Relaxed point defects in BAl2As3O12 (C2)

Each is one defect in a periodic cell, named by the atoms that it adds and removes. Nearby atoms may have rearranged, and its site needn't be the most stable one. Unless it was free, the lattice is the bulk crystal's, which may come from another functional.

One O vacancy (Al12As18B6O71), relaxed in r2SCAN:
107
Lattice="0 -10.1019 0 -0.055 0 -10.9379 12.1381 -7.5764 11.044" pbc="T T T"
O 0.274 -6.804 -9.842
O 0.225 -1.853 -9.805
As 1.72 -1.19 -9.314
O 1.361 -9.827 -8.611
O 1.432 -4.744 -8.595
O 2.438 -2.156 -8.154
O 2.433 -7.218 -8.149
Al 2.217 -8.807 -7.472
Al 2.177 -3.705 -7.408
O 3.695 -9.427 -6.803
O 3.692 -4.338 -6.817
O 1.248 -8.775 -5.989
O 5.256 -11.365 -5.877
O 5.236 -6.306 -5.911
O 1.214 -3.691 -5.935
As -0.018 -7.787 -5.558
As 3.976 -10.378 -5.46
As 3.973 -5.31 -5.478
O 2.661 -11.328 -5.05
O 2.646 -6.238 -5.068
O 4.26 -9.475 -4.069
O 0.239 -6.928 -4.135
O 4.282 -4.413 -4.089
O 0.205 -1.797 -4.139
Al 1.756 -6.271 -3.557
Al 1.75 -1.2 -3.554
Al 5.769 -8.825 -3.488
Al 5.787 -3.722 -3.543
O 5.498 -12.272 -2.814
O 1.48 -9.756 -2.8
O 5.471 -7.222 -2.841
O 1.464 -4.721 -2.817
O 2.553 -7.303 -2.399
O 2.504 -2.264 -2.397
O 6.558 -4.763 -2.345
O 6.492 -9.808 -2.235
As 2.208 -8.759 -1.669
As 6.118 -6.219 -1.689
As 2.162 -3.719 -1.677
As 6.141 -11.313 -1.602
O 7.563 -7.047 -1.218
O 3.658 -4.339 -1.162
O 7.646 -11.954 -1.122
O 3.672 -9.397 -1.121
O 1.159 -8.536 -0.357
O 1.105 -3.561 -0.36
O 9.198 -13.644 -0.3
O 5.086 -11.206 -0.296
O 9.322 -8.377 -0.337
O 5.151 -6.074 -0.33
B 8.416 -7.34 -0.194
B 0.026 -7.655 -0.061
B 8.019 -12.789 0.032
B 3.99 -5.184 0.005
B 3.932 -10.284 0.076
O 2.734 -11.16 0.24
O 10.849 -11.064 0.311
O 2.843 -6.053 0.302
O 10.951 -16.107 0.378
O 6.907 -13.692 0.378
O 8.442 -6.601 0.967
O 8.374 -11.923 1.18
O 4.349 -4.354 1.15
O 4.227 -9.563 1.253
As 5.879 -8.834 1.475
As 1.824 -6.211 1.643
As 9.929 -16.207 1.712
As 9.847 -11.247 1.671
As 5.848 -3.757 1.696
O 9.495 -9.768 2.345
O 5.386 -7.398 2.32
O 9.556 -14.77 2.433
O 5.496 -12.405 2.401
O 10.586 -12.19 2.838
O 10.484 -7.193 2.83
O 6.513 -4.804 2.809
O 6.438 -9.739 2.855
Al 6.218 -11.282 3.536
Al 6.14 -6.392 3.474
Al 10.316 -13.723 3.62
Al 10.236 -8.763 3.566
O 7.755 -11.942 4.104
O 7.701 -6.959 4.074
O 11.843 -14.366 4.162
O 11.772 -9.361 4.152
O 9.384 -13.763 5.105
O 9.336 -8.774 5.072
As 8.041 -12.839 5.485
As 12.065 -10.289 5.52
As 8.014 -7.828 5.47
O 10.786 -16.31 5.843
O 6.788 -13.853 5.921
O 10.767 -11.258 5.934
O 6.78 -8.827 5.981
O 8.338 -6.847 6.802
O 8.304 -11.893 6.852
Al 9.878 -6.224 7.337
Al 9.839 -11.3 7.422
O 9.581 -14.839 8.199
O 9.565 -9.766 8.227
O 10.668 -7.282 8.5
O 10.612 -12.354 8.573
As 10.384 -8.736 9.239
As 10.29 -13.807 9.309
O 11.796 -14.406 9.815
O 11.837 -9.355 9.821
B 12.113 -10.246 11.002
